Relaxed structures: Tl(0001) on ZnWO4(010) (wolframite structure)

The metal film is strained to fit the substrate, and the learned potential PET-MAD placed it. DFT then relaxed the substrate's upper half and the film's two nearest planes, with the rest of the film rigid.

The strained film alone (36 Tl atoms), relaxed in r2SCAN+rVV10:
36
Lattice="-9.8025 0 0 -4.8252 -9.3138 0 0 0 32.3965" pbc="T T F"
Tl -5.055 -0.94 18.041
Tl -11.492 -7.171 18.077
Tl -3.285 -4.022 18.098
Tl -6.607 -3.929 18.093
Tl -8.244 -7.107 18.225
Tl -4.991 -7.002 18.22
Tl -9.821 -3.99 18.241
Tl -1.812 -0.856 18.233
Tl -8.369 -0.832 18.188
Tl -9.902 -8.409 20.935
Tl -6.731 -2.135 20.915
Tl -3.46 -2.117 20.915
Tl -13.169 -8.325 20.985
Tl -6.6 -8.308 21.034
Tl -11.527 -5.304 20.963
Tl -8.234 -5.232 20.985
Tl -4.996 -5.142 20.98
Tl -10.012 -2.145 21.029
Tl -11.507 -7.064 23.681
Tl -8.239 -7.064 23.681
Tl -4.972 -7.064 23.681
Tl -9.899 -3.959 23.681
Tl -6.631 -3.959 23.681
Tl -3.364 -3.959 23.681
Tl -8.29 -0.855 23.681
Tl -5.023 -0.855 23.681
Tl -1.755 -0.855 23.681
Tl -13.132 -8.099 26.439
Tl -9.865 -8.099 26.439
Tl -6.597 -8.099 26.439
Tl -11.524 -4.994 26.439
Tl -8.256 -4.994 26.439
Tl -4.989 -4.994 26.439
Tl -9.916 -1.89 26.439
Tl -6.648 -1.89 26.439
Tl -3.381 -1.89 26.439

The substrate's slab alone (64 O, 16 W and 16 Zn atoms), relaxed in r2SCAN+rVV10:
96
Lattice="-9.8025 0 0 -4.8252 -9.3138 0 0 0 32.3965" pbc="T T F"
O -11.843 -8.113 5.503
O -6.941 -8.113 5.503
O -10.082 -5.847 5.5
O -5.181 -5.847 5.5
O -6.979 -3.456 5.503
O -2.078 -3.456 5.503
O -10.12 -1.19 5.5
O -5.219 -1.19 5.5
Zn -13.393 -9.308 6.032
Zn -8.492 -9.308 6.032
Zn -8.53 -4.651 6.032
Zn -3.629 -4.651 6.032
W -10.963 -6.977 6.558
W -6.062 -6.977 6.558
W -11.001 -2.32 6.558
W -6.1 -2.32 6.558
O -9.455 -8.014 7.081
O -4.554 -8.014 7.081
O -12.474 -5.949 7.081
O -7.573 -5.949 7.081
O -9.493 -3.357 7.081
O -4.592 -3.357 7.081
O -7.611 -1.292 7.081
O -2.709 -1.292 7.081
O -11.886 -7.998 8.256
O -6.985 -7.998 8.256
O -10.05 -5.97 8.253
O -5.149 -5.97 8.253
O -7.023 -3.341 8.256
O -2.121 -3.341 8.256
O -10.088 -1.313 8.253
O -5.187 -1.313 8.253
W -13.419 -6.988 8.725
W -8.517 -6.988 8.725
W -8.555 -2.331 8.725
W -3.654 -2.331 8.725
Zn -10.989 -4.659 9.477
Zn -6.088 -4.659 9.477
Zn -6.126 -0.002 9.477
Zn -1.224 -0.002 9.477
O -9.261 -8.18 9.826
O -4.36 -8.18 9.826
O -12.68 -5.79 9.826
O -7.779 -5.79 9.826
O -9.299 -3.523 9.826
O -4.398 -3.523 9.826
O -7.817 -1.134 9.826
O -2.916 -1.134 9.826
O -11.712 -8.18 11.219
O -6.811 -8.18 11.219
O -10.23 -5.79 11.219
O -5.328 -5.79 11.219
O -6.849 -3.523 11.219
O -1.948 -3.523 11.219
O -10.268 -1.134 11.219
O -5.366 -1.134 11.219
Zn -8.539 -4.657 11.568
Zn -3.637 -4.657 11.568
Zn -8.577 -0.001 11.568
Zn -3.675 -0.001 11.568
W -10.971 -6.985 12.32
W -6.07 -6.985 12.32
W -6.108 -2.328 12.32
W -1.206 -2.328 12.32
O -9.437 -8.001 12.79
O -4.536 -8.001 12.79
O -12.504 -5.973 12.789
O -7.603 -5.973 12.789
O -9.475 -3.344 12.79
O -4.574 -3.344 12.79
O -7.64 -1.316 12.789
O -2.739 -1.316 12.789
O -11.914 -8.02 13.964
O -7.013 -8.02 13.964
O -10.03 -5.957 13.963
O -5.129 -5.957 13.963
O -7.051 -3.364 13.964
O -2.149 -3.364 13.964
O -10.069 -1.3 13.963
O -5.167 -1.3 13.963
W -8.522 -6.99 14.486
W -3.621 -6.99 14.486
W -8.56 -2.333 14.486
W -3.659 -2.333 14.486
Zn -10.992 -4.661 15.011
Zn -6.091 -4.661 15.011
Zn -6.129 -0.004 15.011
Zn -1.228 -0.004 15.011
O -9.402 -8.122 15.541
O -4.501 -8.122 15.541
O -12.543 -5.856 15.54
O -7.642 -5.856 15.54
O -9.44 -3.465 15.541
O -4.539 -3.465 15.541
O -7.68 -1.2 15.54
O -2.779 -1.2 15.54

The strained film alone (36 Tl atoms), relaxed in r2SCAN+rVV10:
36
Lattice="-9.8025 0 0 -4.8252 -9.3138 0 0 0 32.3965" pbc="T T F"
Tl -11.475 -7.098 17.842
Tl -8.208 -7.097 17.842
Tl -4.94 -7.098 17.842
Tl -9.867 -3.993 17.842
Tl -6.599 -3.993 17.842
Tl -3.332 -3.993 17.842
Tl -8.258 -0.888 17.842
Tl -4.991 -0.888 17.842
Tl -1.723 -0.888 17.842
Tl -13.133 -8.376 20.6
Tl -9.865 -8.376 20.6
Tl -6.598 -8.376 20.6
Tl -11.524 -5.271 20.6
Tl -8.257 -5.271 20.6
Tl -4.989 -5.271 20.6
Tl -9.916 -2.166 20.6
Tl -6.648 -2.167 20.6
Tl -3.381 -2.166 20.6
Tl -11.484 -7.093 23.258
Tl -8.216 -7.093 23.258
Tl -4.949 -7.093 23.258
Tl -9.876 -3.989 23.258
Tl -6.608 -3.989 23.258
Tl -3.341 -3.989 23.258
Tl -8.267 -0.884 23.258
Tl -5 -0.884 23.258
Tl -1.732 -0.884 23.258
Tl -13.109 -8.128 26.016
Tl -9.842 -8.128 26.016
Tl -6.574 -8.128 26.016
Tl -11.501 -5.023 26.016
Tl -8.233 -5.023 26.016
Tl -4.966 -5.023 26.016
Tl -9.892 -1.919 26.016
Tl -6.625 -1.919 26.016
Tl -3.357 -1.919 26.016
